Relaxed structures from a DFT study of the fcc Ir(111) / L10 TiAl(101) junction

They can include metastable forms and reference structures, such as a clean host or a free molecule. Learned potentials proposed many of the starting structures, and made any amorphous part.

The stack (10 Al, 20 Ir and 10 Ti atoms), relaxed in r2SCAN under constraints:
40
Lattice="5.5614 0 0 -2.8112 4.7984 0 0 0 34" pbc="T T F"
Ir 0.003 1.592 6.5
Ir 2.783 1.592 6.5
Ir -1.403 3.991 6.5
Ir 1.378 3.991 6.5
Ir 1.396 0.794 8.697
Ir 4.176 0.794 8.697
Ir -0.01 3.193 8.697
Ir 2.771 3.193 8.697
Ir -1.395 2.395 10.871
Ir 1.384 2.396 10.867
Ir -2.802 4.795 10.867
Ir -0.02 4.794 10.871
Ir 0.005 1.591 13.061
Ir 2.771 1.6 13.067
Ir -1.415 3.999 13.067
Ir 1.38 3.99 13.061
Ir 1.383 0.804 15.301
Ir 4.17 0.8 15.296
Ir -0.016 3.2 15.296
Ir 2.758 3.203 15.301
Al 2.828 1.566 17.343
Al -1.358 3.965 17.343
Ti 0.052 1.562 17.438
Ti 1.427 3.961 17.438
Ti -1.399 2.395 19.718
Al 1.385 2.392 19.74
Al -2.801 4.791 19.74
Ti -0.024 4.794 19.718
Ti 1.421 0.777 22.066
Al 4.203 0.777 22.055
Al 0.016 3.176 22.055
Ti 2.796 3.176 22.066
Ti 0.049 1.563 24.384
Al 2.83 1.563 24.384
Al -1.357 3.962 24.384
Ti 1.424 3.962 24.384
Ti -1.328 2.352 26.713
Al 1.453 2.352 26.713
Al -2.733 4.751 26.713
Ti 0.048 4.751 26.713

The stack (10 Al, 20 Ir and 10 Ti atoms), relaxed in r2SCAN under constraints:
40
Lattice="5.5614 0 0 -2.8112 4.7984 0 0 0 34" pbc="T T F"
Ir 0.003 1.592 6.5
Ir 2.783 1.592 6.5
Ir -1.403 3.991 6.5
Ir 1.378 3.991 6.5
Ir 1.396 0.794 8.697
Ir 4.176 0.794 8.697
Ir -0.01 3.193 8.697
Ir 2.771 3.193 8.697
Ir 0.008 0 10.869
Ir -1.397 2.399 10.858
Ir 1.384 2.399 10.869
Ir -0.022 4.798 10.858
Ir -0.004 1.598 13.053
Ir 2.785 1.592 13.06
Ir -1.401 3.991 13.06
Ir 1.371 3.997 13.053
Ir -1.376 2.382 15.306
Ir 1.397 2.387 15.305
Ir -2.789 4.786 15.305
Ir -0.001 4.781 15.306
Al 2.732 1.619 17.344
Al -1.454 4.018 17.344
Ti -0.055 1.623 17.428
Ti 1.32 4.022 17.428
Ti 1.393 0.791 19.717
Al 4.17 0.794 19.736
Al -0.016 3.193 19.736
Ti 2.768 3.19 19.717
Ti 2.76 0.008 22.063
Al 5.539 0.009 22.051
Al 1.353 2.408 22.051
Ti 4.135 2.407 22.063
Ti -0.055 1.621 24.381
Al 2.725 1.621 24.381
Al -1.461 4.02 24.381
Ti 1.32 4.02 24.381
Ti 1.321 0.832 26.71
Al 4.102 0.832 26.71
Al -0.084 3.231 26.71
Ti 2.696 3.231 26.71

The stack (10 Al, 20 Ir and 10 Ti atoms), relaxed in r2SCAN under constraints:
40
Lattice="5.5614 0 0 -2.8112 4.7984 0 0 0 34" pbc="T T F"
Ir 0.003 1.592 6.5
Ir 2.783 1.592 6.5
Ir -1.403 3.991 6.5
Ir 1.378 3.991 6.5
Ir 1.396 0.794 8.697
Ir 4.176 0.794 8.697
Ir -0.01 3.193 8.697
Ir 2.771 3.193 8.697
Ir -1.396 2.395 10.871
Ir 1.383 2.396 10.867
Ir -2.803 4.795 10.867
Ir -0.02 4.794 10.871
Ir 0.004 1.59 13.061
Ir 2.768 1.6 13.066
Ir -1.419 4 13.066
Ir 1.379 3.989 13.061
Ir 1.384 0.801 15.304
Ir 4.167 0.8 15.294
Ir -0.019 3.199 15.294
Ir 2.76 3.2 15.304
Ti 0.063 1.549 17.423
Al 2.839 1.554 17.354
Ti 1.438 3.948 17.423
Al -1.347 3.953 17.354
Ti -1.378 2.374 19.719
Al 1.397 2.378 19.744
Al -2.79 4.777 19.744
Ti -0.003 4.773 19.719
Al 2.74 1.609 22.038
Al -1.446 4.008 22.038
Ti -0.044 1.611 22.091
Ti 1.331 4.01 22.091
Ti 1.344 0.815 24.389
Al 4.124 0.815 24.389
Al -0.062 3.215 24.389
Ti 2.719 3.215 24.389
Ti 2.72 0.027 26.718
Al 5.501 0.027 26.718
Al 1.315 2.426 26.718
Ti 4.095 2.426 26.718

The stack (10 Al, 20 Ir and 10 Ti atoms), relaxed in r2SCAN under constraints:
40
Lattice="5.5614 0 0 -2.8112 4.7984 0 0 0 34" pbc="T T F"
Ir 0.003 1.592 6.5
Ir 2.783 1.592 6.5
Ir -1.403 3.991 6.5
Ir 1.378 3.991 6.5
Ir 1.396 0.794 8.697
Ir 4.176 0.794 8.697
Ir -0.01 3.193 8.697
Ir 2.771 3.193 8.697
Ir -1.397 2.398 10.857
Ir 1.383 2.398 10.87
Ir -2.803 4.798 10.87
Ir -0.022 4.797 10.857
Ir -0.007 1.598 13.055
Ir 2.784 1.592 13.059
Ir -1.402 3.991 13.059
Ir 1.368 3.998 13.055
Ir -1.383 2.385 15.309
Ir 1.395 2.386 15.303
Ir -2.791 4.786 15.303
Ir -0.008 4.784 15.309
Ti -0.074 1.635 17.413
Al 2.714 1.631 17.355
Al -1.472 4.03 17.355
Ti 1.301 4.034 17.413
Ti 1.369 0.81 19.716
Al 4.155 0.806 19.741
Al -0.031 3.205 19.741
Ti 2.744 3.209 19.716
Al 2.812 1.575 22.035
Al -1.374 3.974 22.035
Ti 0.035 1.573 22.087
Ti 1.41 3.972 22.087
Ti -1.352 2.368 24.386
Al 1.429 2.368 24.386
Al -2.758 4.767 24.386
Ti 0.023 4.767 24.386
Ti 1.458 0.757 26.715
Al 4.239 0.757 26.715
Al 0.052 3.157 26.715
Ti 2.833 3.157 26.715

The stack (10 Al, 20 Ir and 10 Ti atoms), relaxed in r2SCAN under constraints:
40
Lattice="5.5614 0 0 -2.8112 4.7984 0 0 0 34" pbc="T T F"
Ir 0.003 1.592 6.5
Ir 2.783 1.592 6.5
Ir -1.403 3.991 6.5
Ir 1.378 3.991 6.5
Ir 1.396 0.794 8.697
Ir 4.176 0.794 8.697
Ir -0.01 3.193 8.697
Ir 2.771 3.193 8.697
Ir -1.4 2.398 10.869
Ir 1.385 2.395 10.868
Ir -2.802 4.794 10.868
Ir -0.025 4.798 10.869
Ir -0.004 1.595 13.051
Ir 2.771 1.6 13.068
Ir -1.416 3.999 13.068
Ir 1.371 3.994 13.051
Ir 1.429 0.776 15.317
Ir 4.169 0.802 15.3
Ir -0.017 3.202 15.3
Ir 2.804 3.175 15.317
Al 5.497 0.032 17.357
Al 1.311 2.431 17.357
Ti 2.714 0.032 17.474
Ti 4.089 2.431 17.474
Ti -0.011 1.592 19.738
Ti 1.365 3.992 19.738
Al 2.761 1.599 19.774
Al -1.426 3.998 19.774
Ti 1.348 0.816 22.094
Al 4.128 0.816 22.08
Al -0.059 3.216 22.08
Ti 2.723 3.215 22.094
Ti 2.722 0.03 24.411
Al 5.502 0.03 24.411
Al 1.316 2.429 24.411
Ti 4.097 2.429 24.411
Ti -0.088 1.64 26.74
Al 2.693 1.64 26.74
Al -1.494 4.039 26.74
Ti 1.287 4.039 26.74

The stack (10 Al, 20 Ir and 10 Ti atoms), relaxed in r2SCAN under constraints:
40
Lattice="5.5614 0 0 -2.8112 4.7984 0 0 0 34" pbc="T T F"
Ir 0.003 1.592 6.5
Ir 2.783 1.592 6.5
Ir -1.403 3.991 6.5
Ir 1.378 3.991 6.5
Ir 1.396 0.794 8.697
Ir 4.176 0.794 8.697
Ir -0.01 3.193 8.697
Ir 2.771 3.193 8.697
Ir 2.788 0 10.87
Ir -1.399 2.4 10.87
Ir 1.385 2.398 10.856
Ir -2.801 4.797 10.856
Ir 0.001 1.595 13.05
Ir 2.774 1.6 13.056
Ir -1.413 3.999 13.056
Ir 1.376 3.995 13.05
Ir -1.391 2.392 15.32
Ir 1.404 2.383 15.287
Ir -2.782 4.782 15.287
Ir -0.016 4.791 15.32
Al -0.072 1.632 17.341
Al 1.303 4.031 17.341
Ti 2.684 1.646 17.445
Ti -1.503 4.045 17.445
Ti 5.426 0.075 19.718
Ti 1.239 2.474 19.718
Al 2.655 0.068 19.763
Al 4.03 2.467 19.763
Ti 4.074 0.848 22.078
Al 1.29 0.85 22.061
Ti -0.113 3.248 22.078
Al 2.665 3.249 22.061
Al -0.088 1.639 24.397
Ti 2.693 1.639 24.397
Ti -1.493 4.038 24.397
Al 1.287 4.038 24.397
Al 2.722 0.029 26.726
Ti 5.503 0.029 26.726
Ti 1.317 2.428 26.726
Al 4.097 2.428 26.726

The stack (10 Al, 20 Ir and 10 Ti atoms, net moment 1.6 μB), relaxed in r2SCAN under constraints:
40
Lattice="5.5614 0 0 -2.8112 4.7984 0 0 0 34" pbc="T T F"
Ir 0.003 1.592 6.5
Ir 2.783 1.592 6.5
Ir -1.403 3.991 6.5
Ir 1.378 3.991 6.5
Ir 1.396 0.794 8.697
Ir 4.176 0.794 8.697
Ir -0.01 3.193 8.697
Ir 2.771 3.193 8.697
Ir -1.395 2.395 10.871
Ir 1.383 2.396 10.867
Ir -2.803 4.796 10.867
Ir -0.02 4.794 10.871
Ir 0.005 1.59 13.06
Ir 2.772 1.599 13.066
Ir -1.415 3.998 13.066
Ir 1.381 3.989 13.06
Ir 1.386 0.802 15.298
Ir 4.174 0.798 15.301
Ir -0.012 3.197 15.301
Ir 2.761 3.201 15.298
Al 2.823 1.57 17.343
Al -1.364 3.969 17.343
Ti 0.045 1.566 17.431
Ti 1.42 3.966 17.431
Ti -1.389 2.39 19.719
Al 1.397 2.386 19.736
Al -2.789 4.785 19.736
Ti -0.014 4.789 19.719
Ti 1.434 0.771 22.06
Al 4.214 0.771 22.055
Al 0.028 3.17 22.055
Ti 2.809 3.17 22.06
Ti 0.049 1.563 24.384
Al 2.83 1.563 24.384
Al -1.357 3.962 24.384
Ti 1.424 3.962 24.384
Ti -1.328 2.352 26.713
Al 1.453 2.352 26.713
Al -2.733 4.751 26.713
Ti 0.048 4.751 26.713

One of the parted halves (20 Ir atoms), relaxed in r2SCAN with the first 8 atoms held:
20
Lattice="5.5614 0 0 -2.8112 4.7984 0 0 0 34" pbc="T T F"
Ir 0.003 1.592 6.5
Ir 2.783 1.592 6.5
Ir -1.403 3.991 6.5
Ir 1.378 3.991 6.5
Ir 1.396 0.794 8.697
Ir 4.176 0.794 8.697
Ir -0.01 3.193 8.697
Ir 2.771 3.193 8.697
Ir -1.398 2.398 10.882
Ir 1.383 2.398 10.881
Ir -2.803 4.797 10.882
Ir -0.023 4.797 10.882
Ir -0.004 1.604 13.079
Ir 2.776 1.604 13.079
Ir -1.409 4.002 13.079
Ir 1.372 4.003 13.079
Ir 1.392 0.804 15.218
Ir 4.173 0.803 15.219
Ir -0.014 3.203 15.219
Ir 2.766 3.203 15.219

One of the parted halves (10 Al and 10 Ti atoms), relaxed in r2SCAN with the first 8 atoms held:
20
Lattice="5.5614 0 0 -2.8112 4.7984 0 0 0 34" pbc="T T F"
Ti 0.049 1.563 24.384
Al 2.83 1.563 24.384
Al -1.357 3.962 24.384
Ti 1.424 3.962 24.384
Ti -1.328 2.352 26.713
Al 1.453 2.352 26.713
Al -2.733 4.751 26.713
Ti 0.048 4.751 26.713
Al 2.733 1.608 17.32
Al -1.454 4.008 17.322
Ti -0.036 1.601 17.463
Ti 1.339 4.002 17.463
Al 1.386 2.381 19.717
Ti 4.161 2.384 19.731
Al -2.8 4.78 19.718
Ti -0.025 4.785 19.729
Ti 1.418 0.774 22.051
Al 4.2 0.773 22.055
Al 0.014 3.173 22.055
Ti 2.793 3.173 22.053

One of the parted halves (10 Al and 10 Ti atoms, net moment 6.3 μB), relaxed in r2SCAN with the first 8 atoms held:
20
Lattice="5.5614 0 0 -2.8112 4.7984 0 0 0 34" pbc="T T F"
Ti 0.049 1.563 24.384
Al 2.83 1.563 24.384
Al -1.357 3.962 24.384
Ti 1.424 3.962 24.384
Ti -1.328 2.352 26.713
Al 1.453 2.352 26.713
Al -2.733 4.751 26.713
Ti 0.048 4.751 26.713
Al 2.653 1.666 17.31
Al -1.533 4.065 17.31
Ti -0.113 1.659 17.494
Ti 1.262 4.058 17.493
Ti -1.395 2.394 19.738
Al 1.382 2.395 19.724
Al -2.804 4.794 19.724
Ti -0.02 4.793 19.737
Ti 1.419 0.779 22.056
Al 4.202 0.778 22.061
Al 0.015 3.177 22.061
Ti 2.794 3.178 22.056
